Relaxed structures: Pnma BaCl2(101) on Pnma SnSe(100)

1 cell of BaCl2(101) on 3 of SnSe(100), with [010] along [001]; the film is strained by +0.7% and −2.1% in the plane and +0.9% along its normal. The learned potential PET-MAD placed the film on the substrate, for up to three pairs of terminations. DFT then relaxed up to 6 Å on each side of the interface, with the rest of the substrate held and the rest of the film rigid, and the same atoms of each slab alone.

The interface (12 Ba, 24 Cl, 24 Se and 24 Sn atoms), relaxed in r2SCAN+rVV10:
84
Lattice="0 4.6081 0 -12.3366 0 0 0 0 56" pbc="T T F"
Sn -9.268 4.126 7.315
Sn -5.156 4.126 7.315
Sn -1.044 4.126 7.315
Se -11.324 2.27 7.621
Se -7.212 2.27 7.621
Se -3.1 2.27 7.621
Se -9.27 4.575 10.018
Se -5.158 4.575 10.018
Se -1.046 4.575 10.018
Sn -11.327 1.81 10.32
Sn -7.215 1.81 10.32
Sn -3.103 1.81 10.32
Sn -9.252 2.869 13.079
Sn -5.14 2.869 13.079
Sn -1.028 2.869 13.079
Se -11.309 0.089 13.415
Se -7.196 0.089 13.415
Se -3.084 0.089 13.415
Se -9.252 2.393 15.804
Se -5.14 2.393 15.804
Se -1.028 2.393 15.804
Sn -11.309 0.565 16.14
Sn -7.196 0.565 16.14
Sn -3.084 0.565 16.14
Sn -9.252 4.043 18.822
Sn -5.14 4.043 18.822
Sn -1.028 4.043 18.822
Se -11.309 2.216 19.158
Se -7.196 2.216 19.158
Se -3.084 2.216 19.158
Se -9.252 4.519 21.547
Se -5.14 4.519 21.547
Se -1.028 4.519 21.547
Sn -11.309 1.739 21.883
Sn -7.196 1.739 21.883
Sn -3.084 1.739 21.883
Sn -9.239 2.839 24.574
Sn -5.142 2.799 24.637
Sn -1.008 2.84 24.632
Se -11.305 0.066 24.904
Se -3.084 0.056 24.881
Se -7.168 0.052 24.953
Se -9.205 2.382 27.253
Se -5.115 2.346 27.355
Se -1.064 2.346 27.377
Sn -3.109 0.451 27.544
Sn -11.252 0.542 27.622
Sn -7.195 0.516 27.64
Cl -11.154 2.611 30.128
Ba -1.718 2.78 31.009
Cl -3.695 0.484 31.173
Cl -6.783 2.76 32.15
Cl -0.051 0.42 32.534
Ba -9.788 2.764 32.663
Ba -5.463 0.456 33.831
Cl -2.898 2.758 34.008
Cl -8.782 0.459 34.506
Cl -11.557 2.747 35.082
Ba -1.147 0.444 35.542
Cl -6.342 2.758 35.785
Cl -3.906 0.452 36.715
Ba -9.153 2.743 37.057
Cl -11.1 0.45 37.563
Cl -1.536 2.765 38.091
Cl -7.389 0.447 38.463
Ba -4.759 2.758 38.528
Ba -0.47 0.445 40.092
Cl -10.183 2.759 40.156
Cl -3.697 0.441 40.529
Cl -6.47 2.754 41.055
Ba -8.417 0.458 41.561
Cl -1.324 2.749 41.905
Cl -11.209 0.452 42.786
Ba -4.103 2.753 43.029
Cl -6.034 0.449 43.572
Cl -8.761 2.755 44.202
Cl -2.321 0.447 44.53
Ba -12.038 2.757 44.775
Cl -5.204 2.751 46.035
Ba -7.707 0.452 46.106
Cl -10.764 0.453 46.46
Ba -3.505 0.445 47.395
Cl -1.544 2.751 47.478
Cl -6.208 0.442 48.671

The strained slab of Pnma BaCl2(101) alone (12 Ba and 24 Cl atoms), relaxed in r2SCAN+rVV10:
36
Lattice="0 4.6081 0 -12.3366 0 0 0 0 32" pbc="T T F"
Cl -11.349 2.745 6.659
Cl -3.662 0.448 7.863
Ba -1.711 2.752 7.915
Cl -6.807 2.754 8.857
Ba -9.853 2.759 9.208
Cl -0.013 0.447 9.274
Ba -5.521 0.45 10.529
Cl -2.912 2.754 10.781
Cl -8.812 0.453 11.105
Cl -11.542 2.754 11.738
Ba -1.131 0.451 12.277
Cl -6.355 2.754 12.486
Cl -3.91 0.452 13.407
Ba -9.157 2.743 13.749
Cl -11.104 0.45 14.255
Cl -1.54 2.765 14.783
Cl -7.394 0.446 15.155
Ba -4.763 2.758 15.22
Ba -0.475 0.445 16.784
Cl -10.188 2.758 16.848
Cl -3.701 0.441 17.221
Cl -6.475 2.754 17.747
Ba -8.421 0.458 18.253
Cl -1.328 2.748 18.597
Cl -11.213 0.452 19.478
Ba -4.108 2.752 19.721
Cl -6.038 0.449 20.264
Cl -8.765 2.755 20.894
Cl -2.326 0.447 21.222
Ba -12.042 2.756 21.467
Cl -5.209 2.75 22.727
Ba -7.712 0.451 22.798
Cl -10.769 0.453 23.152
Ba -3.51 0.444 24.087
Cl -1.548 2.75 24.17
Cl -6.212 0.441 25.363

The interface (12 Ba, 24 Cl, 24 Se and 24 Sn atoms), relaxed in r2SCAN+rVV10:
84
Lattice="0 4.6081 0 -12.3366 0 0 0 0 57.6" pbc="T T F"
Sn -9.268 4.126 7.022
Sn -5.156 4.126 7.022
Sn -1.044 4.126 7.022
Se -11.324 2.27 7.327
Se -7.212 2.27 7.327
Se -3.1 2.27 7.327
Se -9.27 4.575 9.724
Se -5.158 4.575 9.724
Se -1.046 4.575 9.724
Sn -11.327 1.81 10.027
Sn -7.215 1.81 10.027
Sn -3.103 1.81 10.027
Sn -9.252 2.869 12.786
Sn -5.14 2.869 12.786
Sn -1.028 2.869 12.786
Se -11.309 0.089 13.122
Se -7.196 0.089 13.122
Se -3.084 0.089 13.122
Se -9.252 2.393 15.511
Se -5.14 2.393 15.511
Se -1.028 2.393 15.511
Sn -11.309 0.565 15.847
Sn -7.196 0.565 15.847
Sn -3.084 0.565 15.847
Sn -9.252 4.043 18.529
Sn -5.14 4.043 18.529
Sn -1.028 4.043 18.529
Se -11.309 2.216 18.865
Se -7.196 2.216 18.865
Se -3.084 2.216 18.865
Se -9.252 4.519 21.254
Se -5.14 4.519 21.254
Se -1.028 4.519 21.254
Sn -11.309 1.739 21.59
Sn -7.196 1.739 21.59
Sn -3.084 1.739 21.59
Sn -5.146 2.819 24.338
Sn -1.032 2.814 24.328
Sn -9.256 2.815 24.358
Se -11.311 0.054 24.636
Se -3.086 0.054 24.589
Se -7.205 0.057 24.652
Se -5.149 2.363 27.04
Se -1.037 2.36 27.026
Se -9.26 2.355 27.065
Sn -11.329 0.498 27.317
Sn -7.192 0.508 27.328
Sn -3.087 0.48 27.292
Cl -1.334 0.59 30.208
Ba -0.276 2.902 31.734
Cl -10.201 0.617 31.978
Cl -6.451 0.623 32.766
Ba -8.447 2.926 33.366
Cl -1.597 0.612 33.661
Cl -11.312 2.92 34.594
Ba -4.305 0.623 35.032
Cl -6.19 2.927 35.469
Cl -8.955 0.618 35.972
Ba -12.251 0.616 36.364
Cl -2.533 2.926 36.357
Cl -5.337 0.627 38.041
Ba -7.96 2.921 37.977
Cl -11.187 2.917 38.414
Cl -1.624 0.622 38.94
Ba -3.57 2.934 39.446
Cl -8.814 0.617 39.791
Cl -6.362 2.929 40.671
Ba -11.609 0.611 41.013
Cl -1.219 2.927 41.519
Cl -3.992 0.633 42.048
Cl -9.845 2.923 42.42
Ba -7.215 0.627 42.484
Cl -0.312 0.622 44.104
Ba -2.903 2.932 44.127
Cl -6.199 2.931 44.48
Cl -8.991 0.621 44.983
Ba -10.883 2.925 45.448
Cl -3.822 0.626 45.887
Cl -1.199 2.929 46.897
Ba -6.712 0.621 47.059
Cl -8.748 2.924 47.701
Cl -5.034 2.926 48.435
Ba -2.544 0.63 48.817
Cl -1.831 2.933 50.523

The strained slab of Pnma BaCl2(101) alone (12 Ba and 24 Cl atoms), relaxed in r2SCAN+rVV10:
36
Lattice="0 4.6081 0 -12.3366 0 0 0 0 33.6" pbc="T T F"
Cl -1.011 0.631 6.558
Ba -0.283 2.935 8.241
Cl -10.168 0.632 8.619
Cl -6.452 0.633 9.359
Ba -8.466 2.937 9.977
Cl -1.65 0.63 10.145
Cl -11.357 2.933 11.157
Ba -4.311 0.633 11.595
Cl -6.191 2.937 12.058
Cl -8.977 0.628 12.554
Ba -12.279 0.628 12.911
Cl -2.532 2.936 12.92
Cl -5.345 0.636 14.617
Ba -7.968 2.931 14.553
Cl -11.195 2.927 14.99
Cl -1.632 0.632 15.516
Ba -3.578 2.944 16.022
Cl -8.822 0.627 16.366
Cl -6.37 2.938 17.247
Ba -11.617 0.621 17.589
Cl -1.227 2.936 18.095
Cl -4 0.643 18.624
Cl -9.853 2.933 18.995
Ba -7.223 0.636 19.06
Cl -0.32 0.632 20.68
Ba -2.911 2.942 20.702
Cl -6.207 2.941 21.056
Cl -8.999 0.63 21.558
Ba -10.891 2.935 22.023
Cl -3.829 0.636 22.463
Cl -1.207 2.939 23.473
Ba -6.72 0.631 23.635
Cl -8.756 2.934 24.277
Cl -5.042 2.936 25.011
Ba -2.551 0.64 25.393
Cl -1.839 2.943 27.099
